Relaxed structures: Pm-3m LuMg(111) on P21/c La2Si2O7(001)

2 cells of LuMg(111) on 1 of La2Si2O7(001), with [10-1] along [100]; the film is strained by +3.4% and −3.8% in the plane and +0.4% along its normal. The learned potential PET-MAD placed the film on the substrate, for up to three pairs of terminations. DFT then relaxed up to 6 Å on each side of the interface, with the rest of the substrate held and the rest of the film rigid, and the same atoms of each slab alone.

The interface (12 La, 12 Lu, 12 Mg, 42 O and 12 Si atoms), relaxed in r2SCAN+rVV10:
90
Lattice="5.4243 0 0 0 8.7458 0 0 0 46.08" pbc="T T F"
O 3.498 3.251 6.84
La 1.684 2.153 7.378
O 0.544 3.92 7.464
Si 4.408 4.219 7.783
O 4.05 5.777 7.818
O 1.246 6.981 8.989
O 0.098 1.232 9.052
La 4.316 7.543 9.075
O 2.94 1.236 9.286
O 4.152 3.617 9.327
Si 4.285 2.062 9.752
Si 1.471 6.635 10.531
O 1.414 5.079 11.002
O 2.853 7.35 11.035
La 1.464 0.928 11.3
O 4.529 1.913 11.338
O 0.222 7.448 11.257
O 1.965 2.873 12.429
Si 1.575 4.435 12.493
La 4.201 7.076 13.18
O 2.808 5.109 13.307
O 0.219 4.668 13.373
O 2.728 0.295 13.47
O 0.138 0.736 13.537
La 4.169 2.703 13.664
Si 1.371 0.062 14.351
O 0.981 7.246 14.414
La 1.494 5.317 15.535
O 3.78 6.428 15.479
O 2.77 3.097 15.67
O 1.542 0.685 15.844
O 0.181 3.019 15.926
Si 1.545 2.225 16.351
Si 4.066 6.52 17.062
O 0.006 5.727 17.486
O 4.07 8.061 17.568
O 2.841 5.648 17.742
O 1.832 2.318 17.933
La 4.117 3.428 17.878
O 4.63 1.5 18.998
Si 4.24 8.684 19.062
La 1.442 6.043 19.749
O 0.049 8.01 19.876
O 2.884 8.451 19.942
O 5.393 4.078 20.039
O 2.803 3.637 20.105
La 1.41 1.67 20.232
Si 4.038 4.307 20.923
O 3.662 5.869 20.984
O 1.062 6.741 22.018
La 4.146 7.833 22.07
O 5.403 1.292 22.293
O 4.199 3.696 22.427
O 2.813 1.375 22.525
Si 4.174 2.163 22.959
Si 1.317 6.682 23.598
O 2.652 7.522 24.021
O 1.442 5.182 24.159
O 0.04 7.504 24.234
La 1.322 0.925 24.486
O 4.42 2.097 24.566
O 1.823 2.96 25.384
Si 1.292 4.471 25.615
O 5.196 4.646 26.11
La 4.03 6.891 26.13
Lu 3.736 3.084 26.383
O 2.468 4.992 26.639
Lu 1.95 0.002 28.125
Mg 1.974 5.562 28.655
Mg 4.658 1.375 28.815
Lu 4.676 7.173 29.919
Lu 1.97 2.594 30.036
Mg 4.659 4.127 30.745
Mg 1.962 8.48 31.168
Lu 1.95 5.469 31.931
Lu 4.668 1.154 32.003
Mg 1.958 2.52 33.131
Mg 4.67 6.893 33.131
Lu 4.67 3.978 34.206
Lu 1.958 8.351 34.206
Mg 4.673 1.005 35.158
Mg 1.961 5.378 35.158
Lu 1.963 2.422 36.34
Lu 4.675 6.795 36.34
Mg 4.676 3.87 37.537
Mg 1.964 8.243 37.537
Lu 4.675 0.902 38.228
Lu 1.963 5.275 38.228
Mg 1.963 2.273 39.344
Mg 4.676 6.646 39.344

The slab of P21/c La2Si2O7(001) alone (12 La, 42 O and 12 Si atoms), relaxed in r2SCAN+rVV10:
66
Lattice="5.4243 0 0 0 8.7458 0 0 0 33.6" pbc="T T F"
O 3.498 3.251 6.785
La 1.684 2.153 7.322
O 0.544 3.92 7.408
Si 4.408 4.219 7.727
O 4.05 5.777 7.763
O 1.246 6.981 8.933
O 0.098 1.232 8.996
La 4.316 7.543 9.019
O 2.94 1.236 9.23
O 4.152 3.617 9.272
Si 4.285 2.062 9.697
Si 1.471 6.635 10.476
O 1.414 5.079 10.947
O 2.853 7.35 10.979
La 1.464 0.928 11.245
O 0.222 7.448 11.201
O 4.529 1.913 11.282
O 1.965 2.873 12.374
Si 1.575 4.435 12.438
La 4.201 7.076 13.125
O 0.219 4.668 13.318
O 2.808 5.109 13.252
O 2.728 0.295 13.415
O 0.138 0.736 13.481
La 4.169 2.703 13.608
Si 1.371 0.062 14.295
O 0.981 7.246 14.359
O 3.78 6.428 15.423
La 1.494 5.317 15.479
O 2.77 3.097 15.614
O 1.542 0.685 15.789
O 0.181 3.019 15.871
Si 1.545 2.225 16.295
Si 4.066 6.52 17.006
O 0.006 5.727 17.43
O 4.07 8.061 17.512
O 2.841 5.648 17.687
La 4.117 3.428 17.822
O 1.832 2.318 17.878
O 4.63 1.5 18.942
Si 4.24 8.684 19.006
La 1.442 6.043 19.693
O 0.049 8.01 19.82
O 2.884 8.451 19.886
O 2.803 3.637 20.049
O 5.393 4.078 19.983
La 1.41 1.67 20.177
Si 4.039 4.294 20.88
O 3.654 5.86 20.968
O 1.012 6.668 22.042
La 4.153 7.821 22.039
O 5.375 1.281 22.094
O 2.742 1.42 22.33
O 4.215 3.663 22.381
Si 4.139 2.1 22.839
Si 1.296 6.664 23.624
O 2.579 7.63 24.01
La 1.286 1.167 24.295
O 1.717 5.22 24.261
O 0.006 7.408 24.305
O 4.38 1.734 24.374
O 1.603 2.912 25.574
Si 1.187 4.452 25.689
O 5.021 4.691 25.761
La 3.717 6.358 25.836
O 1.976 5.346 26.792

The strained slab of Pm-3m LuMg(111) alone (12 Lu and 12 Mg atoms), relaxed in r2SCAN+rVV10:
24
Lattice="5.4243 0 0 0 8.7458 0 0 0 25.6" pbc="T T F"
Lu 1.821 0.024 7.093
Lu 4.524 4.383 7.095
Mg 1.812 5.812 8.042
Mg 4.532 1.436 8.054
Lu 1.818 2.848 9.057
Lu 4.523 7.214 9.056
Mg 4.527 4.246 10.213
Mg 1.809 8.621 10.21
Lu 4.52 1.27 11.232
Lu 1.812 5.645 11.228
Mg 1.809 2.669 12.32
Mg 4.521 7.042 12.32
Lu 4.521 4.127 13.395
Lu 1.809 8.5 13.395
Mg 4.523 1.154 14.347
Mg 1.811 5.527 14.347
Lu 1.813 2.571 15.53
Lu 4.525 6.944 15.53
Mg 4.526 4.019 16.727
Mg 1.814 8.392 16.727
Lu 4.526 1.051 17.417
Lu 1.813 5.424 17.417
Mg 1.814 2.422 18.534
Mg 4.526 6.795 18.534

The interface (12 La, 12 Lu, 12 Mg, 42 O and 12 Si atoms), relaxed in r2SCAN+rVV10:
90
Lattice="5.4243 0 0 0 8.7458 0 0 0 46.08" pbc="T T F"
O 3.498 3.251 6.814
La 1.684 2.153 7.352
O 0.544 3.92 7.438
Si 4.408 4.219 7.757
O 4.05 5.777 7.792
O 0.098 1.232 9.026
O 1.246 6.981 8.963
La 4.316 7.543 9.049
O 2.94 1.236 9.26
O 4.152 3.617 9.302
Si 4.285 2.062 9.727
Si 1.471 6.635 10.506
O 1.414 5.079 10.977
O 2.853 7.35 11.009
O 0.222 7.448 11.231
La 1.464 0.928 11.274
O 4.529 1.913 11.312
O 1.965 2.873 12.404
Si 1.575 4.435 12.467
La 4.201 7.076 13.154
O 0.219 4.668 13.348
O 2.808 5.109 13.282
O 2.728 0.295 13.445
O 0.138 0.736 13.511
La 4.169 2.703 13.638
Si 1.371 0.062 14.325
O 0.981 7.246 14.389
La 1.494 5.317 15.509
O 3.78 6.428 15.453
O 2.77 3.097 15.644
O 1.542 0.685 15.819
O 0.181 3.019 15.901
Si 1.545 2.225 16.325
Si 4.066 6.52 17.036
O 0.006 5.727 17.46
O 4.07 8.061 17.542
O 2.841 5.648 17.717
O 1.832 2.318 17.908
La 4.117 3.428 17.852
O 4.63 1.5 18.972
Si 4.24 8.684 19.036
La 1.442 6.043 19.723
O 0.049 8.01 19.85
O 2.884 8.451 19.916
O 5.393 4.078 20.013
O 2.803 3.637 20.079
La 1.41 1.67 20.206
Si 4.038 4.301 20.903
O 3.67 5.869 20.971
La 4.144 7.847 22.041
O 5.38 1.3 22.148
O 1.077 6.718 22.06
O 2.763 1.395 22.39
O 4.187 3.682 22.409
Si 4.146 2.12 22.881
Si 1.307 6.748 23.644
O 2.663 7.553 24.069
O 0.055 7.634 24.233
O 1.323 5.278 24.326
La 1.304 1.202 24.415
O 4.374 1.86 24.443
O 1.538 3.023 25.655
Si 1.37 4.578 25.791
La 4.042 7.11 26.047
O 0.082 5.112 26.69
O 2.598 5.218 26.71
Mg 4.033 4.048 27.653
Mg 1.349 0.017 27.818
Lu 1.324 5.642 28.552
Lu 4.051 1.065 28.965
Mg 1.337 2.618 29.717
Mg 4.041 6.897 29.856
Lu 4.045 3.939 30.869
Lu 1.336 8.421 30.924
Mg 1.335 5.398 31.895
Mg 4.048 1.031 32.051
Lu 1.336 2.44 33.067
Lu 4.048 6.813 33.067
Mg 4.048 3.898 34.142
Mg 1.336 8.271 34.142
Lu 4.049 0.932 35.16
Lu 1.337 5.305 35.16
Mg 1.341 2.343 36.254
Mg 4.053 6.716 36.254
Lu 4.058 3.758 37.391
Lu 1.346 8.131 37.391
Mg 4.059 0.792 38.329
Mg 1.347 5.165 38.329
Lu 1.345 2.209 39.366
Lu 4.057 6.582 39.366

The strained slab of Pm-3m LuMg(111) alone (12 Lu and 12 Mg atoms), relaxed in r2SCAN+rVV10:
24
Lattice="5.4243 0 0 0 8.7458 0 0 0 25.6" pbc="T T F"
Mg 4.052 4.22 7.015
Mg 1.34 8.593 7.015
Lu 4.052 1.212 8.16
Lu 1.34 5.585 8.16
Mg 1.34 2.627 8.858
Mg 4.052 7 8.858
Lu 4.051 4.061 10.056
Lu 1.339 8.434 10.056
Mg 4.05 1.096 11.222
Mg 1.338 5.469 11.222
Lu 1.337 2.498 12.227
Lu 4.049 6.871 12.227
Mg 4.049 3.956 13.302
Mg 1.337 8.329 13.302
Lu 4.051 0.99 14.32
Lu 1.339 5.363 14.32
Mg 1.343 2.4 15.414
Mg 4.055 6.773 15.414
Lu 4.06 3.816 16.551
Lu 1.348 8.188 16.551
Mg 4.06 0.85 17.489
Mg 1.348 5.223 17.489
Lu 1.347 2.266 18.526
Lu 4.059 6.639 18.526

The interface (12 La, 12 Lu, 12 Mg, 42 O and 12 Si atoms), relaxed in r2SCAN+rVV10:
90
Lattice="5.4243 0 0 0 8.7458 0 0 0 46.08" pbc="T T F"
O 5.419 4.089 6.597
O 2.74 3.845 6.766
La 1.495 5.597 6.847
Si 4.106 4.247 7.495
O 3.914 5.895 7.732
O 4.29 3.49 8.929
O 1.218 6.728 8.894
La 4.183 7.782 9.13
O 0.071 1.001 9.183
O 3.008 1.152 9.517
Si 4.346 2.062 9.701
Si 1.401 6.577 10.5
O 1.389 5.036 10.973
O 2.753 7.328 10.991
O 0.139 7.409 11.136
La 1.412 0.993 11.244
O 4.686 2.287 11.277
O 1.965 2.873 12.415
Si 1.575 4.435 12.478
La 4.201 7.076 13.165
O 2.808 5.109 13.293
O 0.219 4.668 13.359
O 2.728 0.295 13.456
O 0.138 0.736 13.522
La 4.169 2.703 13.649
Si 1.371 0.062 14.336
O 0.981 7.246 14.4
La 1.494 5.317 15.52
O 3.78 6.428 15.464
O 2.77 3.097 15.655
O 1.542 0.685 15.829
O 0.181 3.019 15.912
Si 1.545 2.225 16.336
Si 4.066 6.52 17.047
O 0.006 5.727 17.471
O 4.07 8.061 17.553
O 2.841 5.648 17.727
O 1.832 2.318 17.919
La 4.117 3.428 17.863
O 4.63 1.5 18.983
Si 4.24 8.684 19.047
La 1.442 6.043 19.734
O 0.049 8.01 19.861
O 2.884 8.451 19.927
O 5.393 4.078 20.024
O 2.803 3.637 20.09
La 1.41 1.67 20.217
Si 4.038 4.305 20.904
O 3.687 5.873 20.981
O 1.174 6.932 22.026
La 4.142 7.844 22.059
O 5.409 1.294 22.255
O 2.795 1.364 22.447
O 4.189 3.686 22.405
Si 4.158 2.14 22.894
Si 1.353 6.732 23.606
O 1.38 5.155 23.993
O 2.7 7.508 24.157
O 0.076 7.549 24.275
La 1.35 1.075 24.504
O 4.332 2.015 24.492
Si 1.398 4.761 25.594
O 1.447 3.125 25.754
Lu 4.092 7.014 25.903
O 0.02 5.358 26.19
O 2.763 5.377 26.192
La 4.11 3.332 26.519
Lu 1.413 1.626 28.146
Mg 4.125 0.109 28.594
Mg 1.398 4.562 29.038
Lu 4.118 2.972 30.028
Lu 1.406 7.664 30.038
Mg 4.12 6.054 30.771
Mg 1.406 1.789 31.23
Lu 4.12 0.269 32.001
Lu 1.408 4.812 32.116
Mg 4.121 3.348 33.194
Mg 1.409 7.72 33.194
Lu 1.409 1.89 34.269
Lu 4.121 6.263 34.269
Mg 4.124 0.49 35.221
Mg 1.412 4.863 35.221
Lu 4.126 3.446 36.403
Lu 1.413 7.819 36.403
Mg 1.415 1.998 37.6
Mg 4.127 6.371 37.6
Lu 4.126 0.592 38.291
Lu 1.414 4.965 38.291
Mg 4.126 3.595 39.407
Mg 1.414 7.968 39.407

The slab of P21/c La2Si2O7(001) alone (12 La, 42 O and 12 Si atoms), relaxed in r2SCAN+rVV10:
66
Lattice="5.4243 0 0 0 8.7458 0 0 0 33.6" pbc="T T F"
O 5.419 4.089 6.638
O 2.74 3.845 6.807
La 1.495 5.597 6.888
Si 4.106 4.247 7.536
O 3.914 5.895 7.773
O 1.218 6.728 8.935
O 4.29 3.49 8.969
O 0.071 1.001 9.224
La 4.183 7.782 9.17
O 3.008 1.152 9.558
Si 4.346 2.062 9.742
Si 1.401 6.577 10.541
O 1.389 5.036 11.013
O 2.753 7.328 11.031
O 0.139 7.409 11.176
La 1.412 0.993 11.284
O 4.686 2.287 11.318
O 1.965 2.873 12.455
Si 1.575 4.435 12.519
La 4.201 7.076 13.206
O 2.808 5.109 13.333
O 0.219 4.668 13.399
O 2.728 0.295 13.496
O 0.138 0.736 13.562
La 4.169 2.703 13.689
Si 1.371 0.062 14.376
O 0.981 7.246 14.44
O 3.78 6.428 15.505
La 1.494 5.317 15.56
O 2.77 3.097 15.696
O 1.542 0.685 15.87
O 0.181 3.019 15.952
Si 1.545 2.225 16.376
Si 4.066 6.52 17.087
O 0.006 5.727 17.512
O 4.07 8.061 17.594
O 2.841 5.648 17.768
La 4.117 3.428 17.903
O 1.832 2.318 17.959
O 4.63 1.5 19.023
Si 4.24 8.684 19.087
La 1.442 6.043 19.774
O 0.049 8.01 19.901
O 2.884 8.451 19.968
O 2.803 3.637 20.131
O 5.393 4.078 20.064
La 1.41 1.67 20.258
Si 4.035 4.328 20.934
O 3.621 5.88 20.972
O 0.885 6.441 22.147
La 4.188 7.764 22.157
O 0.046 1.352 22.296
O 2.856 1.417 22.439
O 4.205 3.732 22.453
Si 4.207 2.186 22.919
Si 1.229 6.681 23.716
O 2.584 7.57 23.896
O 0.102 7.767 24.229
La 1.434 0.965 24.291
O 4.378 2.033 24.529
O 1.221 5.265 24.521
O 1.664 2.882 25.729
Si 1.559 4.54 25.945
La 4.249 3.246 26.535
O 2.995 4.985 26.498
O 0.352 4.718 26.991
